Relaxed structures: amorphous La77Zr23 oxide

A learned potential made each cell by melting and quenching, and DFT then relaxed it at 0 K.

A cell of the glass, with its volume free (La30O63Zr9), relaxed in r2SCAN+rVV10:
102
Lattice="11.8242 0 0 0 11.8242 0 0 0 11.8242" pbc="T T T"
La 6.39 2.305 0.021
O 1.645 3.084 0.038
O 0.442 0.115 0.288
O 4.456 6.538 0.371
O 7.428 6.383 0.452
La 8.604 8.548 0.479
O 5.979 8.891 0.677
Zr 0.186 10.098 0.918
O 9.633 1.548 0.968
La 3.218 4.637 1.188
O 7.997 10.797 1.18
La 3.213 8.651 1.263
O 4.726 11.726 1.371
O 4.588 2.773 1.641
La 11.775 2.483 1.724
O 7.468 3.948 1.689
O 10.525 4.492 1.718
Zr 5.952 7.004 1.696
O 10.26 7.362 2.075
O 2.408 6.715 2.434
O 1.617 9.931 2.378
O 10.731 10.521 2.475
La 6.156 10.287 2.681
La 8.872 0.49 2.833
O 5.141 5.412 2.838
Zr 4.241 1.116 2.914
O 1.54 3.977 2.913
O 6.59 1.469 2.967
La 0.297 5.96 2.99
O 7.503 7.681 3.021
O 4.811 8.288 2.991
O 2.242 1.201 3.086
Zr 6.091 3.576 3.078
La 8.807 5.429 3.148
O 10.932 1.423 3.588
La 10.01 8.8 3.9
La 0.692 11.49 4.12
O 4.549 2.752 4.307
O 4.846 11.653 4.331
La 3.72 6.847 4.524
O 7.941 9.976 4.47
O 7.394 3.902 4.607
O 10.635 4.711 4.594
O 11.696 7.426 4.9
La 2.339 2.955 5.109
Zr 7.027 8.156 5.114
O 8.668 6.808 5.346
O 8.587 1.026 5.405
La 10.244 2.593 5.523
O 5.81 6.536 5.613
O 10.901 10.295 5.563
La 6.282 1.56 5.659
O 5.249 9.049 5.653
O 2.503 5.123 5.858
O 0.504 1.743 6.088
O 1.834 10.84 6.117
La 10.557 6.015 6.544
La 4.169 10.997 6.517
O 2.957 7.695 6.639
La 0.721 8.812 6.647
La 8.687 10.891 6.747
O 3.717 1.544 6.77
La 6.994 4.949 6.774
O 7.541 8.71 7.066
O 6.537 11.678 7.111
O 9.281 4.088 7.26
O 6.404 2.907 7.656
La 5.135 7.873 7.722
Zr 2.548 5.871 7.768
La 0.591 0.358 7.918
O 0.637 6.628 7.934
O 10.274 8.22 7.968
O 4.578 5.357 8.134
O 10.036 0.441 8.346
O 1.964 4.104 8.643
O 7.114 6.556 8.613
La 4.111 2.719 8.717
La 8.46 2.336 8.784
Zr 8.477 8.029 8.838
O 1.086 9.876 8.815
O 4.372 9.865 8.762
O 3.113 7.353 9.39
O 1.73 1.539 9.562
Zr 2.691 9.254 9.787
La 11.664 7.528 10.041
O 7.788 9.45 10.019
Zr 0.7 3.467 10.124
O 10.62 2.786 10.193
O 4.723 1.053 10.381
O 7.574 3.818 10.423
La 5.783 5.615 10.404
O 9.426 7.027 10.415
O 7.599 0.788 10.463
O 11.805 5.278 10.722
La 5.868 10.789 10.681
O 4.651 3.813 10.939
La 9.738 0.111 11.044
O 3.452 10.355 11.267
O 10.524 9.63 11.403
La 9.453 4.791 11.485
O 1.352 8.693 11.529
La 2.771 0.837 11.608

A cell of the glass, with its volume free (La30O63Zr9), relaxed in r2SCAN+rVV10:
102
Lattice="11.765 0 0 0 11.765 0 0 0 11.765" pbc="T T T"
La 4.87 10.394 0.123
O 9.442 2.524 0.191
La 3.267 7.003 0.525
La 6.899 6.965 0.644
O 10.18 5.539 0.704
La 5.922 3.397 0.8
O 11.277 9.44 0.886
O 1.085 0.555 1.001
O 6.963 9.45 1.062
Zr 9.045 9.623 1.106
La 10.56 0.683 1.309
O 3.387 3.124 1.515
O 6.107 1.271 1.692
O 5.24 5.446 1.655
La 11.472 7.061 1.827
La 1.517 10.193 2.185
O 3.9 10.687 2.203
La 9.855 4.003 2.351
O 4.271 8.062 2.384
O 2.041 6.502 2.531
O 8.724 11.16 2.553
La 4.056 1.072 2.737
O 7.574 3.709 2.677
O 7.386 7.118 3.026
O 9.786 8.697 3.004
O 9.99 1.89 3.195
La 6.046 9.546 3.314
La 2.733 4.367 3.357
O 11.47 11.313 3.397
O 0.462 3.809 3.527
La 7.556 1.413 3.556
O 10.234 5.979 3.667
La 6.25 5.162 3.877
O 4.902 3.107 3.952
Zr 3.222 7.673 4.068
O 1.684 8.951 4.134
Zr 9.773 10.49 4.294
O 5.916 11.635 4.325
Zr 8.869 7.37 4.43
La 0.262 1.613 4.573
O 4.201 5.925 4.906
O 3.151 1.068 5.01
O 4.766 8.653 4.985
O 7.971 9.172 5.073
O 8.948 0.161 5.511
La 11.543 5.132 5.512
O 1.79 6.488 5.522
O 7.71 6.132 5.608
O 2.631 3.602 5.674
O 6.733 2.187 5.811
O 10.922 9.904 5.809
Zr 4.605 2.442 5.861
O 10.901 3.002 6.024
O 10.32 7.129 6.135
La 0.774 8.443 6.522
La 6.684 11.307 6.536
La 5.998 7.529 6.565
O 0.56 0.725 6.742
Zr 3.119 5.293 6.709
La 8.686 2.83 7.021
O 2.778 9.333 7.001
La 2.66 11.574 7.014
O 4.785 4.019 7.141
O 4.776 0.974 7.442
La 10.366 11.186 7.665
O 9.724 4.765 7.77
O 1.384 4.928 7.812
O 4.321 6.535 7.899
Zr 9.389 6.754 7.914
O 5.978 9.388 7.88
La 0.411 2.676 8.135
O 8.127 11.337 8.402
O 7.467 6.852 8.535
O 9.607 8.783 8.547
O 10.096 1.692 8.705
O 1.379 7.619 8.827
O 7.592 3.124 9.047
La 3.566 8.561 9.025
O 0.354 10.387 9.002
O 2.324 1.583 9.178
La 5.85 4.808 9.169
O 3.619 10.903 9.294
O 10.712 6.417 9.498
Zr 4.565 1.027 9.576
La 7.531 9.283 9.574
Zr 1.07 5.799 9.758
La 8.253 1.133 10.233
O 6.142 0.009 10.289
O 4.814 2.969 10.311
O 0.342 3.9 10.265
La 11.238 8.603 10.339
La 9.558 4.444 10.491
O 2.916 5.312 10.533
La 1.679 11.393 10.626
O 5.25 8.038 10.934
La 2.487 3.015 11.224
O 7.17 4.983 11.18
O 3.673 0.741 11.445
O 9.297 11.049 11.432
O 0.9 6.918 11.542
O 8.907 8.147 11.484
O 2.603 9.416 11.621

A cell of the glass, with its volume free (La30O63Zr9), relaxed in r2SCAN+rVV10:
102
Lattice="11.8633 0 0 0 11.8633 0 0 0 11.8633" pbc="T T T"
O 4.621 4.553 0.079
La 1.273 6.071 0.099
O 9.603 1.377 0.304
O 2.863 11.19 0.275
Zr 0.804 11.03 0.359
La 8.746 10.212 0.615
Zr 3.361 9.12 0.814
La 9.224 6.304 0.902
O 1.324 8.984 0.883
O 6.958 2.074 0.957
La 5.316 0.162 1.107
O 9.989 4.108 1.496
La 1.888 2.298 1.71
O 11.495 6.517 1.742
La 5.806 3.802 1.79
O 6.981 5.956 1.876
O 4.769 7.896 1.874
O 4.159 2.017 2.065
O 9.226 8.427 2.184
O 0.847 11.493 2.348
La 8.997 2.096 2.38
O 3.917 10.487 2.444
O 7.152 10.657 2.391
O 1.843 4.707 2.5
La 11.528 8.606 2.819
O 11.701 2.297 3.048
La 6.868 8.199 2.994
La 3.317 6.289 3.31
La 11.501 4.767 3.383
O 9.766 0.218 3.635
O 2.177 8.563 3.574
Zr 2.369 10.686 3.679
O 6.905 2.432 3.783
O 4.745 4.495 4.088
Zr 11.666 0.522 4.155
O 2.282 0.901 4.23
La 4.582 2.031 4.354
O 11.592 7.117 4.552
O 0.368 10.385 4.577
La 7.659 11.164 4.607
O 9.611 4.315 4.825
O 7.775 6.874 4.837
La 7.191 4.597 4.928
O 5.843 9.221 4.942
O 2.523 6.294 5.422
O 5.435 0.152 5.466
O 2.811 10.533 5.707
La 1.485 8.302 5.881
O 11.822 1.326 6.039
O 8.781 9.478 6.041
La 9.949 6.663 6.121
O 8.536 0.556 6.429
Zr 4.731 10.229 6.383
O 3.92 2.508 6.585
O 5.893 5.619 6.648
La 2.241 0.883 6.713
La 6.73 7.846 6.73
La 9.904 2.771 6.797
La 3.694 4.865 6.752
O 7.621 3.348 6.946
O 4.031 8.419 7.142
O 10.889 4.819 7.309
La 6.367 1.348 7.443
O 6.573 10.268 7.366
O 11.752 7.469 7.536
Zr 8.889 10.731 7.602
O 8.468 6.66 8.031
O 10.845 10.775 8.137
O 4.17 11.303 8.229
O 1.945 4.566 8.357
Zr 0.317 5.627 8.624
La 6.78 4.838 8.706
O 7.747 0.166 8.933
O 2.018 1.176 9.027
O 4.468 5.383 9.141
O 8.661 9.396 9.198
O 10.091 2.338 9.31
O 6.044 2.752 9.308
La 3.608 7.601 9.294
O 6.194 7.7 9.317
La 11.588 0.569 9.472
La 11.464 8.92 9.616
O 1.337 7.184 9.735
La 6.309 10.144 9.728
Zr 8.306 7.505 9.895
Zr 3.153 11.605 10.024
O 1.321 10.567 10.063
La 3.597 3.362 10.191
O 11.419 5.187 10.418
La 7.83 1.672 10.679
O 7.781 5.682 10.793
O 4.226 9.586 10.778
O 4.313 1.11 10.872
O 10.039 7.629 10.928
La 11.084 3.148 11.429
O 10.877 10.54 11.413
O 7.017 11.431 11.49
O 0.654 1.119 11.695
O 1.64 3.721 11.677
O 3.28 7.245 11.728
O 7.399 8.414 11.675
La 5.653 6.679 11.774
